Relaxed point defects in Cd2SnGeP4 (I-4)

Each is one defect in a periodic cell, named by the atoms that it adds and removes. Nearby atoms may have rearranged, and its site needn't be the most stable one. Unless it was free, the lattice is the bulk crystal's, which may come from another functional.

One P vacancy (Cd12Ge6P23Sn6, charge +3), relaxed in r2SCAN:
47
Lattice="2.9223 -8.7668 -5.614 2.9223 8.7668 -5.614 8.7668 -2.9223 5.614" pbc="T T T"
Cd 5.793 -3.012 -8.491
P 7.461 -1.457 -7.165
P 4.286 -4.491 -7.06
P 4.287 1.316 -7.123
Sn 5.641 -0.387 -5.935
Sn 5.779 -5.837 -5.569
Cd 8.749 -2.952 -5.537
P 13.043 -4.332 -4.175
P 10.411 -1.592 -4.207
P 4.545 4.26 -4.222
P 4.461 -7.414 -4.143
P 7.176 -4.332 -4.125
P 4.5 -1.507 -4.085
Ge 5.833 -8.757 -2.854
Cd 2.934 -5.851 -2.812
Cd 8.757 -5.867 -2.771
Ge 11.683 -2.989 -2.844
Ge 5.863 -2.939 -2.817
Cd 2.874 0.083 -2.808
Cd 9.064 -0.238 -2.582
Ge 5.603 3.261 -2.495
P 10.343 -10.103 -1.457
P 4.454 -4.259 -1.472
P 10.287 -4.255 -1.462
P 1.402 -1.571 -1.485
P 7.199 -1.548 -1.481
P 10.326 1.621 -1.477
P 7.298 4.306 -1.467
P 7.208 -7.496 -1.447
P 4.455 1.617 -1.439
Cd 6.132 -5.643 -0.215
Sn 8.82 -8.766 -0.008
Cd 11.649 -5.829 0.011
Sn 2.956 -2.865 -0.014
Sn 8.759 -2.893 0.012
Cd 5.862 0.036 0.009
Cd 11.658 -0.041 -0.012
Sn 8.751 2.874 0.037
Cd 11.69 5.815 -0.023
P 10.115 -7.225 1.491
P 7.427 -4.423 1.526
P 4.272 -1.337 1.451
P 10.083 -1.339 1.47
P 7.402 1.375 1.501
Ge 8.797 -5.83 2.794
Cd 5.857 -2.819 2.79
Ge 8.759 0.017 2.823

One P vacancy (Cd12Ge6P23Sn6, charge -3), relaxed in r2SCAN:
47
Lattice="2.9223 -8.7668 -5.614 2.9223 8.7668 -5.614 8.7668 -2.9223 5.614" pbc="T T T"
Cd 5.894 -2.969 -8.438
Ge 8.761 -0.066 -8.409
Cd 5.787 2.914 -8.283
P 4.274 -4.495 -7.069
P 7.311 -1.308 -7.09
P 4.28 1.248 -7.007
Cd 8.717 -2.879 -5.66
Cd 2.965 2.976 -5.657
Sn 5.794 -5.878 -5.579
Cd 2.923 -2.866 -5.594
Sn 11.682 -0.027 -5.632
Sn 5.846 5.777 -5.606
Cd 2.946 8.748 -5.595
Sn 6.079 0.285 -5.376
Cd 8.671 2.436 -5.217
P 4.573 -1.554 -4.151
P 10.311 -1.527 -4.154
P 4.463 -7.395 -4.066
P 7.148 -4.297 -4.145
P 13.037 -4.319 -4.128
P 4.582 4.236 -4.117
Cd 8.71 0.402 -3.222
Ge 6.051 2.661 -2.928
Cd 8.753 -5.841 -2.831
Ge 5.812 -2.963 -2.755
Ge 11.686 -2.889 -2.83
Cd 2.99 -0.009 -2.809
Cd 8.748 5.778 -2.803
P 7.265 -1.458 -1.642
P 10.327 -10.131 -1.492
P 7.227 -7.441 -1.498
P 10.284 -4.234 -1.489
P 1.411 -1.591 -1.483
P 10.295 1.625 -1.495
P 4.421 1.639 -1.45
P 7.165 4.266 -1.448
P 4.559 -4.4 -1.291
Sn 8.74 -2.825 -0.076
Cd 5.819 0.004 -0.069
Sn 8.762 2.983 -0.024
P 7.401 -4.474 1.357
P 4.273 -1.399 1.438
P 7.435 1.378 1.434
P 10.105 -7.221 1.478
P 10.133 -1.357 1.451
Ge 8.751 -5.796 2.773
Ge 8.775 0.002 2.786

One P vacancy (Cd12Ge6P23Sn6, charge +1), relaxed in r2SCAN:
47
Lattice="2.9223 -8.7668 -5.614 2.9223 8.7668 -5.614 8.7668 -2.9223 5.614" pbc="T T T"
Cd 5.812 -2.883 -8.354
Ge 8.734 -0.038 -8.422
Cd 5.792 2.885 -8.432
P 4.29 -4.522 -7.079
P 7.352 -1.291 -7.045
P 4.37 1.295 -7.018
Sn 5.821 -5.854 -5.609
Cd 2.965 -2.875 -5.606
Cd 8.697 -2.883 -5.608
Sn 6.116 0.28 -5.357
P 13.038 -4.318 -4.161
P 10.416 -1.623 -4.182
P 4.61 -1.492 -4.22
P 4.458 4.298 -4.174
P 4.494 -7.405 -4.143
P 7.179 -4.33 -4.139
Cd 2.936 -0.067 -2.879
Cd 8.775 -5.861 -2.806
Ge 5.817 -2.916 -2.848
Cd 8.721 5.866 -2.796
Ge 11.746 -2.954 -2.746
Cd 8.954 -0.207 -2.683
Ge 5.702 3.016 -2.736
P 10.313 -10.128 -1.48
P 7.239 -7.496 -1.484
P 4.427 -4.278 -1.499
P 10.296 -4.268 -1.458
P 1.365 -1.592 -1.496
P 7.181 -1.573 -1.483
P 4.431 1.549 -1.497
P 10.271 1.602 -1.514
P 7.18 4.25 -1.481
Cd 6.032 -5.735 -0.205
Cd 11.667 -0.036 -0.065
Sn 8.804 -8.78 0.001
Sn 2.905 -2.917 -0.017
Sn 8.748 -2.914 -0.002
Cd 0.007 -0.011 -0.01
Cd 5.816 0.014 0.003
Sn 8.736 2.911 0.012
P 10.12 -7.206 1.447
P 7.389 -4.459 1.492
P 4.238 -1.381 1.455
P 10.106 -1.385 1.459
P 7.417 1.353 1.47
Ge 8.766 -5.858 2.774
Ge 8.767 -0.022 2.8

One P vacancy (Cd12Ge6P23Sn6, charge -1), relaxed in r2SCAN:
47
Lattice="2.9223 -8.7668 -5.614 2.9223 8.7668 -5.614 8.7668 -2.9223 5.614" pbc="T T T"
Cd 5.84 -0.021 -11.21
Cd 5.873 -3.029 -8.459
Ge 8.718 -0.098 -8.443
Cd 5.748 2.856 -8.388
P 4.263 -4.506 -7.066
P 7.304 -1.363 -7.135
P 4.284 1.286 -6.99
Sn 5.818 -5.875 -5.623
Cd 8.669 -2.877 -5.633
Cd 2.975 -2.839 -5.591
Sn 11.706 -0.01 -5.603
Cd 2.927 2.95 -5.607
Sn 5.79 5.805 -5.604
Sn 6.19 0.299 -5.496
P 10.374 -1.597 -4.171
P 4.63 -1.439 -4.229
P 4.481 -7.405 -4.115
P 7.147 -4.312 -4.139
P 13.041 -4.327 -4.105
P 4.588 4.203 -4.119
Ge 5.801 -2.901 -2.86
Ge 6.113 2.722 -2.893
Cd 8.746 -5.86 -2.823
Ge 11.714 -2.935 -2.762
Cd 2.997 -0.012 -2.819
Cd 8.944 -0.143 -2.66
Cd 8.692 5.845 -2.743
P 10.306 -10.119 -1.467
P 7.215 -7.518 -1.496
P 4.414 -4.262 -1.504
P 10.267 -4.264 -1.461
P 1.377 -1.58 -1.496
P 7.172 -1.556 -1.484
P 4.458 1.648 -1.501
P 10.273 1.642 -1.462
P 7.149 4.315 -1.408
Cd 5.974 -5.773 -0.193
Sn 8.732 -2.895 0.004
Cd 5.766 0.054 -0.033
Sn 8.708 3.007 0.009
P 4.253 -1.399 1.429
P 7.413 1.37 1.445
P 10.117 -7.194 1.453
P 7.369 -4.46 1.484
P 10.095 -1.375 1.484
Ge 8.758 -5.842 2.785
Ge 8.747 0.002 2.806

One P vacancy (Cd12Ge6P23Sn6, charge +2, atomic moments summing to 0.5 μB), relaxed in r2SCAN:
47
Lattice="2.9223 -8.7668 -5.614 2.9223 8.7668 -5.614 8.7668 -2.9223 5.614" pbc="T T T"
Cd 5.779 -2.961 -8.435
Ge 8.745 -0.034 -8.446
Cd 5.809 2.899 -8.43
P 4.288 -4.517 -7.069
P 7.386 -1.402 -7.145
P 4.311 1.316 -7.077
Sn 5.795 -5.842 -5.573
Cd 2.938 -2.89 -5.618
Cd 8.713 -2.897 -5.581
Sn 5.944 0.009 -5.624
P 13.042 -4.328 -4.176
P 10.424 -1.618 -4.193
P 4.548 -1.511 -4.157
P 4.501 4.271 -4.207
P 4.48 -7.413 -4.134
P 7.183 -4.323 -4.13
Cd 2.916 -0.005 -2.851
Cd 8.757 -5.865 -2.786
Ge 11.723 -2.987 -2.79
Ge 5.832 -2.929 -2.831
Cd 9.021 -0.243 -2.625
Ge 5.61 3.204 -2.547
P 10.329 -10.117 -1.465
P 7.221 -7.508 -1.467
P 4.433 -4.272 -1.489
P 10.292 -4.27 -1.46
P 1.382 -1.583 -1.489
P 7.189 -1.566 -1.48
P 4.438 1.587 -1.461
P 10.292 1.614 -1.502
P 7.253 4.301 -1.459
Cd 6.087 -5.687 -0.223
Sn 8.813 -8.774 0
Sn 2.935 -2.889 -0.017
Sn 8.755 -2.91 0.004
Cd 0.011 -0.017 -0.015
Cd 5.848 0.029 0.003
Cd 11.643 -0.042 -0.043
Sn 8.743 2.887 0.026
P 4.265 -1.358 1.443
P 10.123 -7.209 1.46
P 7.408 -4.447 1.506
P 10.094 -1.371 1.469
P 7.41 1.365 1.492
Ge 8.785 -5.845 2.781
Cd 5.839 -2.852 2.793
Ge 8.762 -0.009 2.812

One P vacancy (Cd12Ge6P23Sn6, charge -2, atomic moments summing to 0.5 μB), relaxed in r2SCAN:
47
Lattice="2.9223 -8.7668 -5.614 2.9223 8.7668 -5.614 8.7668 -2.9223 5.614" pbc="T T T"
Cd 5.865 -2.996 -8.464
Ge 8.769 -0.074 -8.429
Cd 5.803 2.907 -8.328
P 4.277 -4.505 -7.071
P 7.339 -1.368 -7.144
P 4.302 1.273 -7.006
Sn 5.829 -5.876 -5.611
Cd 2.943 -2.861 -5.596
Cd 8.71 -2.86 -5.604
Sn 11.7 -0.022 -5.615
Sn 5.831 5.785 -5.61
Cd 2.949 8.748 -5.597
Sn 6.141 0.211 -5.482
Cd 8.623 2.511 -5.302
P 4.602 -1.523 -4.176
P 4.493 -7.399 -4.097
P 7.156 -4.307 -4.139
P 13.03 -4.3 -4.122
P 10.321 -1.503 -4.13
P 4.577 4.217 -4.131
Cd 8.66 0.324 -3.126
Ge 6.102 2.76 -2.881
Cd 8.737 -5.852 -2.805
Ge 5.816 -2.956 -2.776
Ge 11.686 -2.889 -2.796
Cd 3.002 -0.001 -2.823
Cd 8.749 5.804 -2.788
P 7.244 -1.481 -1.614
P 10.326 -10.126 -1.479
P 7.204 -7.464 -1.461
P 10.28 -4.245 -1.477
P 1.41 -1.585 -1.492
P 4.474 1.645 -1.488
P 10.267 1.625 -1.501
P 7.174 4.326 -1.402
P 4.529 -4.372 -1.332
Sn 8.718 -2.858 -0.064
Cd 5.819 0.011 -0.062
Cd 11.694 0.025 -0.032
Sn 8.745 2.993 -0.004
P 7.373 -4.498 1.394
P 4.281 -1.402 1.43
P 7.42 1.379 1.449
P 10.119 -7.208 1.474
P 10.102 -1.379 1.461
Ge 8.754 -5.81 2.781
Ge 8.762 0.001 2.793

One Cd vacancy (Cd11Ge6P24Sn6, charge -2), relaxed in r2SCAN:
47
Lattice="2.9223 -8.7668 -5.614 2.9223 8.7668 -5.614 8.7668 -2.9223 5.614" pbc="T T T"
Cd 5.85 -2.933 -8.422
P 4.433 1.405 -7.277
P 4.303 -4.506 -7.052
P 7.401 -1.348 -7.084
Sn 5.799 0.032 -5.689
Cd 3.018 2.855 -5.722
Sn 5.808 -5.894 -5.553
Cd 8.774 -2.922 -5.61
Cd 2.989 -8.68 -5.493
Cd 2.862 -3.009 -5.493
P 7.189 -4.295 -4.15
P 4.523 -1.535 -4.166
P 7.176 1.548 -4.18
P 4.513 4.3 -4.18
P 13.016 -4.298 -4.137
P 10.371 -1.568 -4.146
P 4.449 -7.263 -3.945
Ge 5.832 -8.764 -2.843
Cd 8.745 -5.845 -2.775
Ge 5.827 -2.94 -2.796
Ge 11.707 -2.921 -2.753
Cd 2.917 -0.017 -2.807
Cd 8.783 0.013 -2.842
Ge 5.839 2.916 -2.831
P 4.335 -4.329 -1.683
P 7.238 -1.578 -1.488
P 4.461 1.588 -1.463
P 10.318 1.59 -1.471
P 7.226 4.253 -1.475
P 10.328 -10.094 -1.437
P 7.217 -7.454 -1.441
P 10.322 -4.293 -1.423
P 1.337 -1.549 -1.436
Cd 5.753 -5.774 -0.117
Sn 2.963 -2.958 -0.092
Sn 8.763 -2.92 -0.003
Cd 5.849 -0.01 -0.003
Sn 8.773 2.916 0
Sn 8.815 -8.709 0.07
P 7.388 -4.463 1.434
P 4.256 -1.401 1.446
P 10.129 -1.358 1.439
P 7.428 1.376 1.483
P 10.165 -7.326 1.682
Ge 8.767 -5.835 2.771
Cd 5.86 -2.897 2.815
Ge 8.786 -0.003 2.816

One Cd vacancy (Cd11Ge6P24Sn6, charge -1, atomic moments summing to 0.5 μB), loosely relaxed in r2SCAN:
47
Lattice="2.9223 -8.7668 -5.614 2.9223 8.7668 -5.614 8.7668 -2.9223 5.614" pbc="T T T"
Cd 5.854 -2.939 -8.429
P 4.428 1.422 -7.301
P 4.317 -4.511 -7.056
P 7.4 -1.345 -7.098
Sn 5.82 0.048 -5.694
Cd 3.018 2.846 -5.717
Sn 5.819 -5.9 -5.551
Cd 8.761 -2.924 -5.616
Cd 2.983 -8.675 -5.479
Cd 2.901 -2.992 -5.525
Sn 11.732 0.02 -5.538
P 7.191 -4.294 -4.151
P 4.528 -1.518 -4.18
P 7.181 1.556 -4.178
P 4.509 4.294 -4.181
P 13.022 -4.3 -4.136
P 10.354 -1.579 -4.142
P 4.46 -7.266 -3.945
Ge 5.845 -8.773 -2.846
Cd 8.746 -5.851 -2.785
Ge 5.827 -2.937 -2.797
Cd 2.921 -0.013 -2.811
Cd 8.777 0.006 -2.839
Ge 5.835 2.919 -2.822
Ge 11.673 2.935 -2.771
Ge 11.708 -2.931 -2.749
P 4.297 -4.319 -1.71
P 7.231 -1.581 -1.484
P 4.462 1.584 -1.468
P 7.223 4.256 -1.476
P 10.333 -10.109 -1.445
P 7.218 -7.446 -1.442
P 10.307 -4.293 -1.425
P 1.35 -1.533 -1.422
P 10.294 1.58 -1.446
Cd 5.734 -5.783 -0.125
Sn 2.962 -2.951 -0.065
Sn 8.766 -2.915 0.011
Cd 5.851 -0.002 -0.005
Sn 8.757 2.924 0.018
P 7.401 -4.495 1.42
P 4.283 -1.406 1.449
P 10.132 -1.357 1.443
P 7.425 1.37 1.486
P 10.154 -7.265 1.642
Cd 5.866 -2.92 2.816
Ge 8.789 -0.001 2.82

One Ge vacancy (Cd12Ge5P24Sn6, charge -4), relaxed in r2SCAN:
47
Lattice="2.9223 -8.7668 -5.614 2.9223 8.7668 -5.614 8.7668 -2.9223 5.614" pbc="T T T"
Cd 5.835 -0.008 -11.209
Cd 5.943 -3.044 -8.552
Ge 8.76 -0.049 -8.418
Cd 5.816 2.93 -8.315
P 4.312 -4.52 -7.08
P 7.419 -1.43 -7.103
P 4.31 1.305 -6.971
Sn 5.858 -5.991 -5.667
Cd 8.906 -3.062 -5.721
Cd 2.949 -2.921 -5.615
Sn 6.021 0.003 -5.561
Sn 11.67 -0.009 -5.618
Sn 5.698 5.849 -5.576
Cd 8.631 2.801 -5.497
Cd 3.035 3.07 -5.512
P 7.146 -4.312 -4.206
P 4.533 -1.535 -4.157
P 4.456 -7.392 -4.068
P 13.061 -4.325 -4.085
P 10.364 -1.579 -4.129
P 7.017 1.588 -3.987
P 4.718 4.223 -4.039
Cd 8.758 -5.842 -2.873
Cd 8.722 0.06 -2.927
Ge 5.828 -2.96 -2.815
Ge 11.746 -2.915 -2.778
Ge 11.653 2.941 -2.805
Cd 3.035 0.106 -2.729
Cd 8.659 5.784 -2.696
P 1.372 -1.509 -1.552
P 4.547 1.783 -1.601
P 7.149 4.063 -1.625
P 10.302 -10.1 -1.487
P 7.207 -7.411 -1.472
P 10.302 -4.253 -1.474
P 7.198 -1.569 -1.488
P 10.308 1.577 -1.465
P 4.446 -4.228 -1.402
Cd 5.717 0.108 -0.113
Sn 8.745 3.045 -0.076
Sn 8.736 -2.898 -0.006
P 7.391 -4.467 1.449
P 4.264 -1.371 1.436
P 10.111 -1.345 1.444
P 7.444 1.39 1.401
P 10.096 -7.217 1.477
Ge 8.76 0.028 2.78

One Ge vacancy (Cd12Ge5P24Sn6, charge -3, atomic moments summing to 0.5 μB), relaxed in r2SCAN:
47
Lattice="2.9223 -8.7668 -5.614 2.9223 8.7668 -5.614 8.7668 -2.9223 5.614" pbc="T T T"
Cd 5.84 -0.013 -11.206
Cd 5.958 -3.057 -8.458
Ge 8.757 -0.048 -8.42
Cd 5.821 2.936 -8.344
P 4.313 -4.531 -7.067
P 7.426 -1.407 -7.064
P 4.29 1.316 -7.019
Sn 5.863 -5.994 -5.654
Cd 8.911 -3.066 -5.71
Cd 2.949 -2.907 -5.622
Sn 5.96 0.038 -5.583
Sn 11.677 -0.012 -5.618
Cd 2.974 3.004 -5.552
Sn 5.766 5.812 -5.589
Cd 8.678 2.838 -5.544
P 7.155 -4.313 -4.211
P 4.522 -1.516 -4.158
P 4.458 -7.399 -4.071
P 13.081 -4.335 -4.074
P 10.339 -1.557 -4.128
P 4.687 4.156 -4.1
P 7.005 1.684 -4.047
Cd 8.758 -5.848 -2.875
Cd 8.695 0.092 -2.864
Ge 5.846 -2.938 -2.845
Ge 11.722 -2.924 -2.793
Ge 11.671 2.935 -2.81
Cd 3.02 0.09 -2.693
Cd 8.683 5.783 -2.682
P 4.535 1.782 -1.6
P 7.17 4.07 -1.615
P 10.312 -10.105 -1.478
P 7.215 -7.424 -1.476
P 10.294 -4.257 -1.481
P 1.38 -1.55 -1.509
P 7.187 -1.553 -1.484
P 10.297 1.598 -1.461
P 4.476 -4.231 -1.446
Cd 5.7 0.108 -0.102
Sn 8.741 -2.894 -0.011
Sn 8.74 3.05 -0.049
P 7.442 1.38 1.4
P 10.104 -7.214 1.466
P 7.405 -4.46 1.456
P 4.268 -1.388 1.455
P 10.105 -1.366 1.468
Ge 8.757 0.026 2.786

One Sn vacancy (Cd12Ge6P24Sn5, charge -4), loosely relaxed in r2SCAN:
47
Lattice="2.9223 -8.7668 -5.614 2.9223 8.7668 -5.614 8.7668 -2.9223 5.614" pbc="T T T"
Cd 5.873 -0.013 -11.186
Ge 8.748 -0.111 -8.371
Cd 5.965 -2.753 -8.271
Cd 5.737 2.759 -8.239
P 4.305 -4.472 -7.074
P 7.248 -1.017 -6.906
P 4.414 1.072 -6.855
Cd 8.611 -2.794 -5.733
Cd 3.023 2.857 -5.715
Sn 5.843 -5.865 -5.623
Sn 11.667 0.009 -5.599
Sn 5.86 5.799 -5.621
Cd 3.021 -2.821 -5.478
Cd 8.661 2.765 -5.488
P 4.794 -1.423 -4.34
P 6.863 1.4 -4.346
P 7.169 -4.304 -4.155
P 10.29 -1.536 -4.172
P 4.537 -7.395 -4.108
P 13.002 -4.259 -4.089
P 4.469 4.344 -4.103
Cd 3.089 -0.113 -2.967
Cd 8.608 0.118 -2.985
Ge 5.722 -2.923 -2.881
Ge 5.93 2.901 -2.891
Cd 8.768 -5.822 -2.808
Ge 11.702 2.903 -2.803
Cd 8.769 5.824 -2.809
Ge 11.704 -2.78 -2.727
P 10.324 -10.101 -1.458
P 7.234 -7.428 -1.488
P 10.327 -4.263 -1.464
P 1.42 -1.572 -1.493
P 7.22 -1.628 -1.533
P 4.471 1.609 -1.516
P 10.28 1.57 -1.49
P 4.477 -4.339 -1.444
P 7.187 4.299 -1.43
Cd 5.875 0.003 -0.083
Sn 8.756 -2.924 -0.027
Sn 8.788 2.975 0.002
P 7.427 -4.511 1.448
P 4.306 -1.382 1.418
P 7.446 1.376 1.45
P 10.146 -7.249 1.499
P 10.125 -1.39 1.462
Ge 8.802 0 2.804

One Sn vacancy (Cd12Ge6P24Sn5, charge -3, atomic moments summing to 0.5 μB), loosely relaxed in r2SCAN:
47
Lattice="2.9223 -8.7668 -5.614 2.9223 8.7668 -5.614 8.7668 -2.9223 5.614" pbc="T T T"
Ge 8.734 -0.074 -8.39
Cd 5.913 -2.802 -8.312
Cd 5.779 2.803 -8.287
P 4.293 -4.475 -7.065
P 7.213 -1.062 -6.961
P 4.451 1.104 -6.914
Cd 8.619 -2.792 -5.667
Sn 5.854 -5.854 -5.632
Sn 11.68 0.011 -5.61
Cd 3.018 2.855 -5.649
Sn 5.857 5.808 -5.622
Cd 3.021 -2.827 -5.462
Cd 8.661 2.769 -5.48
P 4.794 -1.413 -4.343
P 6.863 1.41 -4.334
P 4.529 -7.382 -4.132
P 7.167 -4.297 -4.144
P 13.015 -4.278 -4.127
P 10.317 -1.515 -4.144
P 4.486 4.336 -4.102
Cd 3.09 -0.116 -2.961
Cd 8.604 0.121 -2.964
Ge 5.727 -2.911 -2.871
Ge 5.926 2.902 -2.87
Cd 8.769 -5.828 -2.802
Ge 11.7 2.903 -2.794
Ge 11.722 -2.845 -2.747
P 10.327 -10.1 -1.47
P 7.221 -7.423 -1.479
P 10.333 -4.273 -1.457
P 1.421 -1.574 -1.495
P 7.214 -1.62 -1.523
P 10.292 1.548 -1.481
P 4.472 1.605 -1.512
P 4.486 -4.323 -1.435
P 7.184 4.322 -1.432
Cd 5.862 0.001 -0.066
Sn 8.752 -2.929 -0.027
Cd 0.033 -0.009 0.017
Sn 8.771 2.958 -0.005
P 7.426 -4.515 1.45
P 4.286 -1.38 1.437
P 10.137 -7.241 1.496
P 10.121 -1.408 1.469
P 7.439 1.374 1.453
Cd 5.855 -2.938 2.798
Ge 8.803 0.003 2.801

One interstitial P atom (Cd12Ge6P25Sn6, charge +1), loosely relaxed in r2SCAN:
49
Lattice="2.9223 -8.7668 -5.614 2.9223 8.7668 -5.614 8.7668 -2.9223 5.614" pbc="T T T"
Cd 5.81 -0.183 -11.06
P 4.665 -3.518 -8.89
Cd 5.807 2.909 -8.422
Cd 6.954 -2.879 -8.303
P 3.892 -4.493 -7.114
P 4.234 1.419 -7.006
P 7.674 -1.061 -6.911
Sn 5.767 -5.765 -5.759
Cd 8.848 -2.961 -5.575
Sn 5.795 0.033 -5.631
Sn 11.646 0.003 -5.621
P 7.139 -4.275 -4.258
P 4.778 4.162 -4.337
P 4.481 -7.345 -4.216
P 4.476 -1.53 -4.18
P 7.257 1.456 -4.177
P 10.358 -1.557 -4.12
P 12.797 -4.429 -3.984
Ge 5.939 -8.612 -2.88
Cd 8.771 -5.76 -2.893
Ge 5.844 -2.913 -2.888
Ge 5.939 2.826 -2.884
Cd 8.775 -0.053 -2.797
Cd 2.83 -0.025 -2.837
Ge 11.63 2.912 -2.808
Cd 8.683 5.819 -2.822
Ge 11.614 -2.857 -2.671
P 4.519 -4.283 -1.571
P 4.377 1.628 -1.601
P 7.312 -7.329 -1.514
P 1.335 -1.613 -1.451
P 7.146 -1.556 -1.502
P 10.261 1.583 -1.477
P 7.165 4.224 -1.513
P 10.188 -4.199 -1.443
P 10.207 -10.276 -1.348
Sn 3.038 -2.91 -0.129
Cd 5.715 0.04 -0.115
Cd 5.841 -5.857 -0.034
Sn 8.632 -2.892 0.01
Sn 8.631 2.839 -0.037
Cd 11.513 -5.721 0.092
Cd 11.555 0.11 0.134
P 4.263 -1.348 1.437
P 7.274 1.316 1.439
P 10.048 -7.237 1.495
P 7.362 -4.476 1.481
P 9.988 -1.388 1.491
Ge 8.509 -0.16 2.81

One interstitial P atom (Cd12Ge6P25Sn6, charge +3), loosely relaxed in r2SCAN:
49
Lattice="2.9223 -8.7668 -5.614 2.9223 8.7668 -5.614 8.7668 -2.9223 5.614" pbc="T T T"
Cd 5.947 -2.353 -8.43
P 4.341 -4.694 -7.253
P 4.452 1.214 -7.21
P 7.55 -1.266 -6.929
Cd 3.246 3.055 -6.208
Cd 2.977 -2.842 -5.719
Sn 5.889 -5.932 -5.59
Cd 14.58 -2.914 -5.613
Sn 5.907 0.024 -5.552
Sn 11.599 0.036 -5.591
Cd 8.83 -3.012 -5.546
P 4.485 -7.418 -4.155
P 7.125 -4.292 -4.152
P 12.923 -4.265 -4.209
P 4.519 -1.545 -4.179
P 7.164 1.668 -4.159
P 10.289 -1.497 -4.113
P 4.317 4.224 -3.965
P 2.128 3.86 -3.768
Cd 2.964 -5.799 -2.887
Ge 11.642 -2.885 -2.857
Cd 8.674 0.05 -2.855
Ge 5.862 -8.711 -2.778
Cd 8.722 -5.799 -2.818
Ge 5.807 -2.924 -2.805
Cd 2.986 -0.042 -2.789
Cd 8.682 5.716 -2.802
Ge 5.806 2.818 -2.687
P 10.315 1.625 -1.628
P 7.213 -7.351 -1.458
P 10.318 -4.233 -1.529
P 1.31 -1.53 -1.524
P 7.191 -1.546 -1.502
P 10.113 -10.216 -1.378
P 4.403 -4.243 -1.449
P 4.481 1.459 -1.385
P 7.208 4.163 -1.409
Sn 2.838 -2.829 -0.075
Sn 8.831 -2.813 -0.104
Cd 5.872 -5.732 -0.001
Sn 8.78 2.786 0.03
Cd 5.806 -0.154 0.085
P 10.163 -7.204 1.361
P 7.505 -4.334 1.415
P 4.167 -1.469 1.546
P 7.317 1.332 1.496
P 10.104 -1.28 1.676
Ge 8.808 -5.791 2.664
Ge 8.455 -0.12 2.908

One interstitial P atom (Cd12Ge6P25Sn6, charge -1), relaxed in r2SCAN:
49
Lattice="2.9223 -8.7668 -5.614 2.9223 8.7668 -5.614 8.7668 -2.9223 5.614" pbc="T T T"
Cd 5.879 -2.967 -8.422
Ge 8.716 -0.005 -8.37
Cd 5.762 3.023 -8.301
P 7.377 -1.378 -7.058
P 4.249 1.346 -7.07
P 4.394 -4.538 -7
Sn 5.858 0.025 -5.661
Cd 8.723 -3.031 -5.621
Cd 2.961 -2.925 -5.647
Cd 14.587 -2.933 -5.575
Sn 11.685 -0.004 -5.615
Sn 5.774 5.891 -5.625
Sn 5.68 -5.735 -5.234
P 7.391 1.605 -4.453
P 10.324 -1.573 -4.17
P 4.484 -1.478 -4.196
P 4.518 4.287 -4.208
P 13.02 -4.347 -4.137
P 4.342 -7.405 -3.961
P 7.07 -4.084 -3.94
Ge 6.028 2.883 -3.076
Cd 8.758 -5.753 -2.871
Cd 8.738 0.064 -2.88
Ge 11.694 -2.928 -2.834
Cd 2.937 0.067 -2.834
Cd 8.82 5.807 -2.753
Ge 5.81 -2.667 -2.699
P 5.023 1.201 -1.917
P 7.3 -7.447 -1.563
P 10.332 -4.248 -1.47
P 4.459 -4.117 -1.463
P 1.375 -1.504 -1.501
P 10.318 1.613 -1.52
P 7.243 4.231 -1.525
P 10.343 -10.096 -1.444
P 7.237 -1.393 -1.341
Cd 6.006 -5.725 -0.229
P 4.981 2.239 -0.065
Sn 8.811 -2.864 -0.034
Cd 11.652 0.032 -0.017
Sn 8.742 2.884 -0.018
Cd 5.881 -0.168 0.441
P 10.101 -7.184 1.449
P 7.455 -4.413 1.415
P 10.14 -1.347 1.489
P 4.144 -1.485 1.607
P 7.542 1.378 1.613
Ge 8.768 -5.788 2.77
Ge 8.877 0 2.884

One interstitial P atom (Cd12Ge6P25Sn6, charge -3), loosely relaxed in r2SCAN:
49
Lattice="2.9223 -8.7668 -5.614 2.9223 8.7668 -5.614 8.7668 -2.9223 5.614" pbc="T T T"
Cd 5.738 -3.099 -8.511
Cd 5.775 2.884 -8.441
Ge 8.796 0.132 -8.191
P 7.28 -1.381 -7.184
P 4.16 1.308 -7.152
P 4.337 -4.716 -7.036
Cd 8.764 -2.879 -5.719
Sn 5.795 0.035 -5.717
Sn 5.844 -5.968 -5.518
Cd 8.455 3.281 -5.411
Cd 3.036 8.316 -5.281
P 4.412 4.314 -4.395
P 10.445 -1.53 -4.33
P 12.791 -4.563 -4.18
P 7.18 -4.284 -4.208
P 4.545 -1.6 -4.25
P 7.033 1.582 -4.14
P 4.49 -7.49 -4.041
Cd 8.859 0.026 -3.039
Ge 5.838 -2.969 -2.882
Ge 11.621 -3.002 -2.933
Ge 5.645 3.033 -2.931
P 9.204 -7.788 -2.835
Cd 3.034 -0.223 -2.755
Ge 11.651 2.903 -2.812
Cd 8.129 -5.625 -2.347
P 7.082 4.537 -1.888
P 4.343 -4.17 -1.552
P 7.337 -1.651 -1.633
P 10.258 -4.326 -1.517
P 4.442 1.602 -1.502
P 10.105 1.701 -1.541
P 1.405 -1.7 -1.446
P 10.584 -10.467 -1.09
P 6.791 -7.416 -0.856
Sn 8.973 -8.688 -0.267
Cd 6.058 0.066 -0.321
Sn 8.2 2.922 -0.159
Cd 11.692 -5.917 -0.095
Cd 11.491 0.074 -0.147
Sn 8.836 -2.93 -0.005
Sn 3.112 -2.689 0.203
P 10.103 -7.21 1.439
P 7.439 -4.393 1.478
P 10.372 -1.601 1.468
P 7.953 0.702 1.48
P 4.91 -0.563 1.924
Cd 6.023 -2.719 2.814
Ge 9.009 -0.567 3.043
